Relaxed surfaces of WCr2O6 (P42/mnm)

Miller indices refer to the conventional cell with roughly a = 4.6 Å, c = 8.9 Å. A slab's termination, or an adsorbate's site, needn't be the most stable one. Unless it was free, the lattice is the bulk crystal's, which may come from another functional.

A (110) slab with OH added as an adsorbate (12 Cr, 1 H, 37 O and 6 W atoms, net moment 1 μB), relaxed in r2SCAN+U with the first 15 atoms held:
56
Lattice="6.4873 0 0 0 8.8923 0 0 0 25.1061" pbc="T T F"
O 6.482 0.002 6.106
O 3.24 2.971 6.823
O 3.234 5.927 6.823
W 6.481 0.002 7.816
W 3.238 4.449 7.842
O 1.256 4.448 7.923
O 5.219 4.449 7.922
O 1.28 1.459 8.019
O 5.192 1.459 8.016
O 1.283 7.438 8.015
O 5.194 7.438 8.018
Cr 3.238 1.601 8.217
Cr 6.481 2.968 8.167
Cr 6.481 5.929 8.167
Cr 3.238 7.297 8.217
O 3.237 0.001 9.329
O 3.237 3.088 9.34
O 3.238 5.811 9.339
O 6.483 3.036 10.038
O 6.479 5.878 10.039
O 6.481 8.881 9.994
W 3.237 0.005 11.29
O 1.983 1.431 11.289
O 4.491 1.43 11.289
Cr 6.482 1.408 11.27
Cr 3.239 3 11.293
O 1.916 4.452 11.309
O 4.56 4.451 11.308
W 6.482 4.484 11.344
Cr 3.238 5.896 11.292
O 1.984 7.467 11.301
O 4.493 7.467 11.302
Cr 6.48 7.496 11.305
O 6.481 0.016 12.599
O 6.484 3.002 12.552
O 6.478 5.856 12.616
O 3.238 5.799 13.239
O 3.236 0.011 13.265
O 3.239 3.071 13.254
Cr 3.235 7.287 14.342
Cr 3.238 1.598 14.39
Cr 6.482 2.976 14.418
O 1.277 7.419 14.483
O 5.193 7.43 14.494
O 1.28 1.454 14.586
O 5.195 1.454 14.591
O 1.264 4.437 14.628
O 5.216 4.444 14.619
W 6.48 0.007 14.695
W 3.237 4.447 14.741
Cr 6.482 5.935 14.659
O 3.236 5.932 15.747
O 3.247 2.973 15.769
O 0.001 5.971 16.416
O 0.003 8.74 16.42
H 6.457 6.891 16.758

A (110) slab with O added as an adsorbate (12 Cr, 37 O and 6 W atoms, net moment 2 μB), relaxed in r2SCAN+U with the first 15 atoms held:
55
Lattice="6.4873 0 0 0 8.8923 0 0 0 25.1061" pbc="T T F"
O 6.482 0.002 6.106
O 3.24 2.971 6.823
O 3.234 5.927 6.823
W 6.481 0.002 7.816
W 3.238 4.449 7.842
O 1.256 4.448 7.923
O 5.219 4.449 7.922
O 1.28 1.459 8.019
O 5.192 1.459 8.016
O 1.283 7.438 8.015
O 5.194 7.438 8.018
Cr 3.238 1.601 8.217
Cr 6.481 2.968 8.167
Cr 6.481 5.929 8.167
Cr 3.238 7.297 8.217
O 3.238 0.004 9.337
O 3.237 3.085 9.342
O 3.238 5.813 9.34
O 6.481 0.007 9.992
O 6.483 3.011 10.032
O 6.479 5.866 10.038
W 3.237 0.004 11.286
O 1.982 1.43 11.306
O 4.491 1.429 11.306
Cr 6.481 1.399 11.298
Cr 3.237 3.004 11.292
O 1.921 4.45 11.304
O 4.553 4.449 11.305
Cr 3.236 5.894 11.285
O 1.986 7.471 11.306
O 4.49 7.47 11.306
Cr 6.481 7.484 11.269
W 6.48 4.387 11.358
O 6.484 3.046 12.595
O 6.478 5.892 12.553
O 6.481 8.885 12.608
O 3.237 0.017 13.29
O 3.236 3.101 13.25
O 3.236 5.805 13.257
Cr 3.239 1.624 14.367
Cr 6.479 5.922 14.407
Cr 3.239 7.3 14.371
O 1.255 1.527 14.533
O 5.219 1.528 14.532
O 1.24 4.424 14.65
O 1.285 7.437 14.566
O 5.189 7.44 14.563
W 3.235 4.446 14.736
O 5.231 4.424 14.651
W 6.484 8.881 14.693
Cr 6.48 2.959 14.89
O 3.239 2.978 15.768
O 3.233 5.923 15.759
O 6.481 0.049 16.407
O 6.482 2.908 16.431

A (110) slab with O2H added as an adsorbate (12 Cr, 1 H, 38 O and 6 W atoms, net moment 1 μB), relaxed in r2SCAN+U with the first 15 atoms held:
57
Lattice="6.4873 0 0 0 8.8923 0 0 0 25.1061" pbc="T T F"
O 6.482 0.002 6.106
O 3.24 2.971 6.823
O 3.234 5.927 6.823
W 6.481 0.002 7.816
W 3.238 4.449 7.842
O 1.256 4.448 7.923
O 5.219 4.449 7.922
O 1.28 1.459 8.019
O 5.192 1.459 8.016
O 1.283 7.438 8.015
O 5.194 7.438 8.018
Cr 3.238 1.601 8.217
Cr 6.481 2.968 8.167
Cr 6.481 5.929 8.167
Cr 3.238 7.297 8.217
O 3.237 0.005 9.328
O 3.236 3.087 9.34
O 3.237 5.809 9.339
O 0.001 0.018 9.996
O 0.004 3.02 10.039
O 0 5.858 10.038
W 3.244 0.003 11.294
Cr 0 1.395 11.311
O 1.988 1.432 11.305
O 4.498 1.432 11.294
Cr 3.245 2.999 11.295
W 0 4.424 11.33
O 1.92 4.444 11.317
O 4.566 4.443 11.302
Cr 3.244 5.899 11.292
O 1.991 7.469 11.296
O 4.497 7.468 11.284
Cr 6.486 7.5 11.284
O 6.477 5.893 12.548
O 6.483 3.029 12.616
O 6.482 8.883 12.6
O 3.261 3.091 13.247
O 3.265 5.829 13.248
O 3.258 0.007 13.265
Cr 3.251 1.61 14.369
Cr 0.01 5.954 14.413
Cr 3.253 7.308 14.381
O 1.294 1.467 14.523
O 5.206 1.464 14.565
Cr 0.008 3.005 14.586
O 1.281 4.473 14.591
O 5.226 4.474 14.633
O 1.3 7.447 14.563
O 5.209 7.45 14.592
W 3.252 4.462 14.731
W 0.012 0.022 14.755
O 3.247 2.989 15.763
O 3.237 5.93 15.77
O 0.061 2.958 16.443
O 0.052 0.023 16.47
O 0.104 4.188 17.056
H 0.156 3.932 17.993

A (110) slab with O2H added as an adsorbate (12 Cr, 1 H, 38 O and 6 W atoms, net moment 1 μB), relaxed in r2SCAN+U with the first 15 atoms held:
57
Lattice="6.4873 0 0 0 8.8923 0 0 0 25.1061" pbc="T T F"
O 6.482 0.002 6.106
O 3.24 2.971 6.823
O 3.234 5.927 6.823
W 6.481 0.002 7.816
W 3.238 4.449 7.842
O 1.256 4.448 7.923
O 5.219 4.449 7.922
O 1.28 1.459 8.019
O 5.192 1.459 8.016
O 1.283 7.438 8.015
O 5.194 7.438 8.018
Cr 3.238 1.601 8.217
Cr 6.481 2.968 8.167
Cr 6.481 5.929 8.167
Cr 3.238 7.297 8.217
O 3.238 0.004 9.33
O 3.237 3.086 9.342
O 3.238 5.811 9.34
O 6.482 0.007 9.992
O 6.483 3.016 10.036
O 6.48 5.866 10.039
W 3.238 0.003 11.291
O 1.98 1.43 11.298
O 4.495 1.429 11.297
Cr 6.482 1.413 11.275
Cr 3.238 3.003 11.304
O 1.917 4.449 11.312
O 4.559 4.449 11.312
Cr 3.238 5.897 11.294
O 1.981 7.471 11.292
O 4.496 7.471 11.292
Cr 6.481 7.476 11.256
W 6.481 4.408 11.363
O 6.482 0.004 12.619
O 6.485 3.026 12.593
O 6.48 5.897 12.552
O 3.239 0.004 13.26
O 3.24 3.083 13.256
O 3.239 5.829 13.251
Cr 3.239 1.603 14.38
Cr 6.483 5.912 14.425
Cr 3.239 7.303 14.382
O 1.289 1.417 14.566
O 5.188 1.418 14.567
O 1.279 4.484 14.638
O 5.201 4.484 14.639
O 1.278 7.443 14.554
O 5.202 7.443 14.552
W 6.482 8.885 14.601
Cr 6.483 2.975 14.665
W 3.24 4.463 14.753
O 3.243 2.976 15.762
O 3.236 5.948 15.77
O 6.481 0.012 16.445
O 6.487 3.204 16.573
H 6.485 0.908 16.953
O 0.005 2.282 17.48

A (110) slab with O2H added as an adsorbate (12 Cr, 1 H, 38 O and 6 W atoms, net moment 1 μB), relaxed in r2SCAN+U with the first 15 atoms held:
57
Lattice="6.4873 0 0 0 8.8923 0 0 0 25.1061" pbc="T T F"
O 6.482 0.002 6.106
O 3.24 2.971 6.823
O 3.234 5.927 6.823
W 6.481 0.002 7.816
W 3.238 4.449 7.842
O 1.256 4.448 7.923
O 5.219 4.449 7.922
O 1.28 1.459 8.019
O 5.192 1.459 8.016
O 1.283 7.438 8.015
O 5.194 7.438 8.018
Cr 3.238 1.601 8.217
Cr 6.481 2.968 8.167
Cr 6.481 5.929 8.167
Cr 3.238 7.297 8.217
O 3.238 0.004 9.329
O 3.237 3.087 9.341
O 3.238 5.811 9.34
O 6.482 0.007 9.994
O 6.483 3.018 10.037
O 6.48 5.867 10.039
W 3.238 0.002 11.292
O 1.982 1.431 11.3
O 4.493 1.43 11.3
Cr 6.482 1.404 11.29
Cr 3.238 3.004 11.299
W 6.481 4.42 11.343
O 1.916 4.45 11.306
O 4.559 4.45 11.306
Cr 3.237 5.898 11.296
O 1.982 7.469 11.292
O 4.494 7.469 11.292
Cr 6.481 7.487 11.273
O 6.484 3.034 12.594
O 6.479 5.891 12.559
O 6.481 8.891 12.616
O 3.239 3.095 13.251
O 3.239 5.825 13.255
O 3.238 8.888 13.26
Cr 3.238 1.604 14.36
Cr 6.482 5.919 14.431
Cr 3.238 7.301 14.387
O 1.292 1.434 14.536
O 5.183 1.434 14.539
Cr 6.482 2.972 14.581
O 1.271 4.472 14.649
O 1.278 7.443 14.576
O 5.201 7.443 14.575
W 6.482 0.003 14.659
O 5.207 4.473 14.651
W 3.239 4.457 14.754
O 3.241 2.967 15.759
O 3.235 5.938 15.775
O 6.484 0.101 16.442
O 6.486 3.185 16.618
H 6.486 1.212 17.03
O 0.001 2.243 17.524

A (110) slab with OH added as an adsorbate (12 Cr, 1 H, 37 O and 6 W atoms, net moment 1 μB), relaxed in r2SCAN+U with the first 15 atoms held:
56
Lattice="6.4873 0 0 0 8.8923 0 0 0 25.1061" pbc="T T F"
O 6.482 0.002 6.106
O 3.24 2.971 6.823
O 3.234 5.927 6.823
W 6.481 0.002 7.816
W 3.238 4.449 7.842
O 1.256 4.448 7.923
O 5.219 4.449 7.922
O 1.28 1.459 8.019
O 5.192 1.459 8.016
O 1.283 7.438 8.015
O 5.194 7.438 8.018
Cr 3.238 1.601 8.217
Cr 6.481 2.968 8.167
Cr 6.481 5.929 8.167
Cr 3.238 7.297 8.217
O 3.236 0.002 9.302
O 3.234 3.096 9.345
O 3.233 5.827 9.366
O 6.484 3.034 10.028
O 6.479 5.864 10.025
O 6.482 8.89 9.978
W 3.238 0.017 11.297
O 1.979 1.432 11.277
O 4.491 1.435 11.267
Cr 6.479 1.385 11.282
Cr 3.236 3.006 11.323
O 1.92 4.468 11.329
O 4.547 4.468 11.315
W 6.479 4.452 11.299
Cr 3.238 5.924 11.341
O 1.988 7.456 11.265
O 4.487 7.455 11.257
Cr 6.48 7.505 11.283
O 6.466 3.01 12.535
O 6.462 5.877 12.551
O 6.47 8.888 12.583
O 3.24 5.919 13.214
O 3.25 8.877 13.204
O 3.247 3.041 13.296
Cr 6.474 2.942 14.397
Cr 6.479 5.908 14.417
Cr 3.222 1.446 14.525
O 1.249 1.45 14.527
Cr 3.227 7.338 14.45
O 1.266 7.395 14.494
O 5.215 1.433 14.61
O 1.258 4.424 14.614
O 5.198 4.429 14.638
O 5.208 7.412 14.567
W 3.232 4.331 14.763
W 6.476 8.874 14.774
O 3.209 5.866 15.712
O 3.216 8.801 15.754
O 3.213 2.947 15.869
H 2.534 8.77 16.437
O 0.157 8.827 16.479

A (110) slab with O added as an adsorbate (12 Cr, 37 O and 6 W atoms, net moment 2 μB), relaxed in r2SCAN+U with the first 15 atoms held:
55
Lattice="6.4873 0 0 0 8.8923 0 0 0 25.1061" pbc="T T F"
O 6.482 0.002 6.106
O 3.24 2.971 6.823
O 3.234 5.927 6.823
W 6.481 0.002 7.816
W 3.238 4.449 7.842
O 1.256 4.448 7.923
O 5.219 4.449 7.922
O 1.28 1.459 8.019
O 5.192 1.459 8.016
O 1.283 7.438 8.015
O 5.194 7.438 8.018
Cr 3.238 1.601 8.217
Cr 6.481 2.968 8.167
Cr 6.481 5.929 8.167
Cr 3.238 7.297 8.217
O 3.238 0.005 9.304
O 3.237 3.091 9.347
O 3.238 5.812 9.357
O 6.481 0.002 9.983
O 6.483 3.028 10.033
O 6.478 5.858 10.027
O 1.979 7.465 11.249
O 1.985 1.432 11.29
O 4.488 1.433 11.29
Cr 6.482 1.378 11.297
Cr 3.237 3.001 11.309
W 6.481 4.448 11.299
O 1.922 4.463 11.339
O 4.552 4.462 11.34
Cr 3.237 5.925 11.345
O 4.498 7.465 11.25
Cr 6.481 7.504 11.286
W 3.238 8.888 11.29
O 6.484 3.008 12.55
O 6.479 5.875 12.554
O 6.48 8.88 12.597
O 3.236 8.828 13.208
O 3.236 3.057 13.294
O 3.236 6.017 13.273
Cr 6.48 2.933 14.406
Cr 6.478 5.9 14.415
Cr 3.236 1.431 14.475
O 1.26 1.435 14.567
O 5.212 1.437 14.568
O 1.274 4.424 14.64
O 5.197 4.424 14.634
O 1.258 7.381 14.578
Cr 3.232 7.352 14.617
O 5.215 7.382 14.575
W 3.235 4.334 14.739
W 6.479 8.868 14.798
O 3.234 8.688 15.596
O 3.233 5.899 15.731
O 3.24 2.953 15.836
O 6.478 8.866 16.501

A (110) slab with O2H added as an adsorbate (12 Cr, 1 H, 38 O and 6 W atoms, net moment 1 μB), relaxed in r2SCAN+U with the first 15 atoms held:
57
Lattice="6.4873 0 0 0 8.8923 0 0 0 25.1061" pbc="T T F"
O 6.482 0.002 6.106
O 3.24 2.971 6.823
O 3.234 5.927 6.823
W 6.481 0.002 7.816
W 3.238 4.449 7.842
O 1.256 4.448 7.923
O 5.219 4.449 7.922
O 1.28 1.459 8.019
O 5.192 1.459 8.016
O 1.283 7.438 8.015
O 5.194 7.438 8.018
Cr 3.238 1.601 8.217
Cr 6.481 2.968 8.167
Cr 6.481 5.929 8.167
Cr 3.238 7.297 8.217
O 3.237 0.003 9.341
O 3.241 3.09 9.341
O 3.241 5.816 9.352
O 6.471 0.001 9.986
O 6.472 3.024 10.029
O 6.466 5.875 10.028
W 3.223 0.003 11.341
O 1.972 1.429 11.292
O 4.481 1.425 11.317
Cr 6.471 1.389 11.285
Cr 3.227 2.998 11.301
O 1.914 4.461 11.297
O 4.552 4.457 11.33
W 6.477 4.452 11.291
Cr 3.233 5.915 11.325
O 1.973 7.467 11.284
O 4.485 7.471 11.305
Cr 6.472 7.506 11.286
O 0.009 3.013 12.537
O 0.003 5.879 12.546
O 6.48 0.001 12.601
O 3.183 3.046 13.251
O 3.195 5.922 13.261
O 3.191 8.869 13.303
Cr 6.466 2.96 14.392
Cr 6.45 5.914 14.405
Cr 3.211 1.549 14.493
O 5.183 1.478 14.493
Cr 3.189 7.318 14.547
O 5.17 7.399 14.47
O 1.233 1.44 14.625
O 1.237 4.44 14.634
O 5.191 4.439 14.586
O 1.235 7.421 14.589
W 3.211 4.395 14.698
W 6.425 8.888 14.732
O 3.257 3.01 15.812
O 3.213 5.833 15.763
O 3.286 8.092 16.227
O 3.331 0.609 16.297
O 6.219 8.886 16.443
H 4.194 0.77 16.731

A (110) slab with O2H added as an adsorbate (12 Cr, 1 H, 38 O and 6 W atoms, net moment 1 μB), relaxed in r2SCAN+U with the first 15 atoms held:
57
Lattice="6.4873 0 0 0 8.8923 0 0 0 25.1061" pbc="T T F"
O 6.482 0.002 6.106
O 3.24 2.971 6.823
O 3.234 5.927 6.823
W 6.481 0.002 7.816
W 3.238 4.449 7.842
O 1.256 4.448 7.923
O 5.219 4.449 7.922
O 1.28 1.459 8.019
O 5.192 1.459 8.016
O 1.283 7.438 8.015
O 5.194 7.438 8.018
Cr 3.238 1.601 8.217
Cr 6.481 2.968 8.167
Cr 6.481 5.929 8.167
Cr 3.238 7.297 8.217
O 3.235 0.001 9.317
O 3.233 3.089 9.344
O 3.235 5.806 9.343
O 0.008 3.041 10.029
O 0.003 5.91 10.043
O 0.002 8.888 9.991
Cr 6.484 1.42 11.247
O 4.529 7.456 11.233
W 3.241 0.013 11.316
O 1.98 1.422 11.289
O 4.505 1.424 11.264
Cr 3.248 3.004 11.334
W 0 4.461 11.328
O 1.916 4.456 11.334
O 4.571 4.455 11.304
Cr 3.248 5.9 11.337
O 1.96 7.461 11.258
Cr 6.479 7.541 11.298
O 6.472 3.009 12.539
O 6.465 5.912 12.546
O 6.47 8.806 12.505
O 3.28 8.853 13.198
O 3.283 3.036 13.269
O 3.281 5.839 13.277
Cr 0.006 2.941 14.417
Cr 0.006 5.918 14.431
O 1.265 1.422 14.502
Cr 3.273 1.489 14.521
Cr 3.272 7.366 14.54
O 5.263 1.398 14.648
O 1.261 4.429 14.617
O 1.271 7.42 14.554
W 3.255 4.429 14.723
O 5.246 4.429 14.673
O 5.261 7.452 14.688
W 0.068 8.873 14.976
O 3.235 2.974 15.784
O 3.234 5.874 15.797
O 3.092 8.88 15.774
O 0.214 0.011 16.664
O 3.843 8.876 16.994
H 3.117 0.046 17.635

A (110) slab with O2H added as an adsorbate (12 Cr, 1 H, 38 O and 6 W atoms, net moment 1 μB), relaxed in r2SCAN+U with the first 15 atoms held:
57
Lattice="6.4873 0 0 0 8.8923 0 0 0 25.1061" pbc="T T F"
O 6.482 0.002 6.106
O 3.24 2.971 6.823
O 3.234 5.927 6.823
W 6.481 0.002 7.816
W 3.238 4.449 7.842
O 1.256 4.448 7.923
O 5.219 4.449 7.922
O 1.28 1.459 8.019
O 5.192 1.459 8.016
O 1.283 7.438 8.015
O 5.194 7.438 8.018
Cr 3.238 1.601 8.217
Cr 6.481 2.968 8.167
Cr 6.481 5.929 8.167
Cr 3.238 7.297 8.217
O 3.237 0.003 9.309
O 3.239 3.093 9.346
O 3.24 5.821 9.36
O 6.477 -0.001 9.981
O 6.479 3.029 10.029
O 6.474 5.866 10.026
W 3.231 0.013 11.302
O 1.977 1.435 11.276
O 4.489 1.432 11.287
Cr 6.477 1.387 11.283
Cr 3.235 3.004 11.323
O 1.921 4.464 11.315
O 4.551 4.464 11.329
W 6.479 4.451 11.3
Cr 3.233 5.92 11.335
O 1.982 7.46 11.26
O 4.486 7.462 11.272
Cr 6.477 7.503 11.282
O 0.005 3.011 12.54
O 0 5.875 12.551
O 6.483 8.887 12.592
O 3.222 5.923 13.23
O 3.215 8.874 13.219
O 3.222 3.052 13.295
Cr 6.476 2.946 14.402
Cr 6.47 5.906 14.418
Cr 3.24 1.47 14.52
O 5.213 1.453 14.533
Cr 3.234 7.323 14.455
O 5.196 7.391 14.49
O 1.246 1.438 14.601
O 1.263 4.429 14.648
O 5.201 4.427 14.617
O 1.257 7.405 14.554
W 6.474 8.875 14.744
W 3.229 4.339 14.767
O 3.247 5.872 15.721
O 3.249 8.788 15.695
O 3.252 2.95 15.865
O 6.33 8.813 16.46
H 4.586 8.756 17.033
O 3.601 8.745 17.063

A (110) slab with O2H added as an adsorbate (12 Cr, 1 H, 38 O and 6 W atoms, net moment 1 μB), relaxed in r2SCAN+U with the first 15 atoms held:
57
Lattice="6.4873 0 0 0 8.8923 0 0 0 25.1061" pbc="T T F"
O 6.482 0.002 6.106
O 3.24 2.971 6.823
O 3.234 5.927 6.823
W 6.481 0.002 7.816
W 3.238 4.449 7.842
O 1.256 4.448 7.923
O 5.219 4.449 7.922
O 1.28 1.459 8.019
O 5.192 1.459 8.016
O 1.283 7.438 8.015
O 5.194 7.438 8.018
Cr 3.238 1.601 8.217
Cr 6.481 2.968 8.167
Cr 6.481 5.929 8.167
Cr 3.238 7.297 8.217
O 3.238 0.003 9.342
O 3.243 3.09 9.341
O 3.243 5.815 9.352
O 6.472 0 9.986
O 6.474 3.024 10.029
O 6.468 5.875 10.027
W 3.225 0.002 11.341
O 1.974 1.428 11.293
O 4.484 1.424 11.319
Cr 6.474 1.389 11.285
Cr 3.229 2.997 11.303
O 1.917 4.46 11.295
O 4.555 4.455 11.331
W 6.481 4.451 11.291
Cr 3.237 5.914 11.325
O 1.976 7.466 11.284
O 4.489 7.471 11.305
Cr 6.474 7.505 11.286
O 0.017 3.013 12.536
O 0.008 5.879 12.545
O 6.485 0 12.601
O 3.181 3.044 13.25
O 3.196 5.92 13.26
O 3.195 8.866 13.305
Cr 6.471 2.959 14.392
Cr 6.45 5.912 14.405
Cr 3.221 1.547 14.491
O 5.19 1.48 14.474
Cr 3.191 7.314 14.548
O 5.174 7.395 14.464
O 1.24 1.436 14.637
O 1.24 4.439 14.637
O 5.194 4.437 14.58
O 1.235 7.422 14.598
W 3.213 4.394 14.696
W 6.429 8.887 14.725
O 3.267 3.008 15.808
O 3.215 5.83 15.766
O 3.292 8.086 16.227
O 3.396 0.599 16.292
O 6.18 0.002 16.434
H 4.288 0.711 16.693

A (110) slab with O2H added as an adsorbate (12 Cr, 1 H, 38 O and 6 W atoms, net moment 1 μB), relaxed in r2SCAN+U with the first 15 atoms held:
57
Lattice="6.4873 0 0 0 8.8923 0 0 0 25.1061" pbc="T T F"
O 6.482 0.002 6.106
O 3.24 2.971 6.823
O 3.234 5.927 6.823
W 6.481 0.002 7.816
W 3.238 4.449 7.842
O 1.256 4.448 7.923
O 5.219 4.449 7.922
O 1.28 1.459 8.019
O 5.192 1.459 8.016
O 1.283 7.438 8.015
O 5.194 7.438 8.018
Cr 3.238 1.601 8.217
Cr 6.481 2.968 8.167
Cr 6.481 5.929 8.167
Cr 3.238 7.297 8.217
O 3.238 0.003 9.341
O 3.243 3.09 9.341
O 3.243 5.815 9.352
O 6.471 0.001 9.986
O 6.472 3.023 10.029
O 6.467 5.875 10.027
W 3.225 0.002 11.341
O 1.973 1.428 11.291
O 4.483 1.425 11.318
Cr 6.473 1.39 11.285
Cr 3.228 2.997 11.303
O 1.917 4.461 11.295
O 4.555 4.455 11.332
W 6.481 4.451 11.291
Cr 3.238 5.914 11.326
O 1.976 7.466 11.283
O 4.489 7.471 11.305
Cr 6.474 7.504 11.285
O 0.02 3.013 12.535
O 0.007 5.878 12.545
O 6.486 0 12.603
O 3.175 3.042 13.252
O 3.189 5.921 13.258
O 3.193 8.867 13.302
Cr 6.47 2.961 14.391
Cr 6.445 5.913 14.405
Cr 3.229 1.543 14.498
O 5.194 1.484 14.458
Cr 3.196 7.314 14.544
O 5.168 7.397 14.461
O 1.242 1.434 14.643
O 1.237 4.441 14.638
O 5.19 4.436 14.576
O 1.229 7.422 14.602
W 3.208 4.388 14.699
W 6.434 8.888 14.719
O 3.265 3.006 15.813
O 3.213 5.828 15.761
O 3.281 8.086 16.224
O 3.436 0.593 16.286
O 6.153 0.015 16.428
H 4.35 0.671 16.658

A (110) slab with O2H added as an adsorbate (12 Cr, 1 H, 38 O and 6 W atoms, net moment 1 μB), relaxed in r2SCAN+U with the first 15 atoms held:
57
Lattice="6.4873 0 0 0 8.8923 0 0 0 25.1061" pbc="T T F"
O 6.482 0.002 6.106
O 3.24 2.971 6.823
O 3.234 5.927 6.823
W 6.481 0.002 7.816
W 3.238 4.449 7.842
O 1.256 4.448 7.923
O 5.219 4.449 7.922
O 1.28 1.459 8.019
O 5.192 1.459 8.016
O 1.283 7.438 8.015
O 5.194 7.438 8.018
Cr 3.238 1.601 8.217
Cr 6.481 2.968 8.167
Cr 6.481 5.929 8.167
Cr 3.238 7.297 8.217
O 3.239 0.003 9.34
O 3.244 3.09 9.341
O 3.243 5.815 9.352
O 6.472 0.001 9.986
O 6.473 3.023 10.029
O 6.468 5.876 10.027
W 3.226 0.002 11.342
O 1.975 1.428 11.289
O 4.485 1.424 11.318
Cr 6.474 1.391 11.283
Cr 3.23 2.997 11.303
O 1.919 4.461 11.293
O 4.557 4.454 11.334
W 6.483 4.451 11.292
Cr 3.24 5.914 11.326
O 1.977 7.466 11.281
O 4.491 7.471 11.304
Cr 6.475 7.503 11.283
O 0.026 3.012 12.534
O 0.012 5.878 12.545
O 0.001 0 12.603
O 3.174 3.041 13.252
O 3.189 5.922 13.257
O 3.193 8.865 13.301
O 5.196 1.485 14.439
Cr 6.472 2.958 14.391
Cr 6.444 5.91 14.406
Cr 3.234 1.54 14.501
Cr 3.197 7.313 14.544
O 5.17 7.393 14.455
O 1.246 1.428 14.649
O 1.238 4.439 14.641
O 5.192 4.434 14.573
O 1.227 7.421 14.608
W 3.207 4.386 14.699
W 6.436 8.887 14.711
O 3.268 3.007 15.814
O 3.216 5.827 15.759
O 3.275 8.09 16.217
O 3.472 0.593 16.287
O 6.118 0.027 16.417
H 4.411 0.63 16.615

A (110) slab (12 Cr, 36 O and 6 W atoms), relaxed in r2SCAN+U with the first 15 atoms held:
54
Lattice="6.4873 0 0 0 8.8923 0 0 0 25.1061" pbc="T T F"
O 6.482 0.002 6.106
O 3.24 2.971 6.823
O 3.234 5.927 6.823
W 6.481 0.002 7.816
W 3.238 4.449 7.842
O 1.256 4.448 7.923
O 5.219 4.449 7.922
O 1.28 1.459 8.019
O 5.192 1.459 8.016
O 1.283 7.438 8.015
O 5.194 7.438 8.018
Cr 3.238 1.601 8.217
Cr 6.481 2.968 8.167
Cr 6.481 5.929 8.167
Cr 3.238 7.297 8.217
O 3.238 0.002 9.332
O 3.238 3.087 9.342
O 3.239 5.811 9.342
O 6.48 0.002 9.995
O 6.482 3.024 10.036
O 6.478 5.874 10.036
W 3.236 0.002 11.302
O 1.983 1.432 11.302
O 4.49 1.43 11.304
Cr 6.481 1.388 11.303
Cr 3.238 2.999 11.302
O 1.915 4.449 11.301
O 4.56 4.449 11.304
W 6.482 4.449 11.302
Cr 3.237 5.898 11.302
O 1.984 7.466 11.302
O 4.491 7.467 11.304
Cr 6.48 7.509 11.303
O 6.482 0.003 12.611
O 6.484 3.023 12.569
O 6.48 5.874 12.569
O 3.235 0.002 13.273
O 3.237 3.087 13.264
O 3.237 5.811 13.264
Cr 3.235 1.599 14.388
Cr 6.48 2.969 14.438
Cr 6.481 5.929 14.438
Cr 3.236 7.298 14.389
O 1.28 1.459 14.588
O 5.191 1.459 14.587
O 1.282 7.439 14.591
O 5.194 7.439 14.586
O 1.255 4.448 14.684
O 5.219 4.449 14.684
W 6.479 0.003 14.788
W 3.237 4.449 14.763
O 3.239 2.97 15.781
O 3.234 5.927 15.782
O 6.478 0.003 16.498
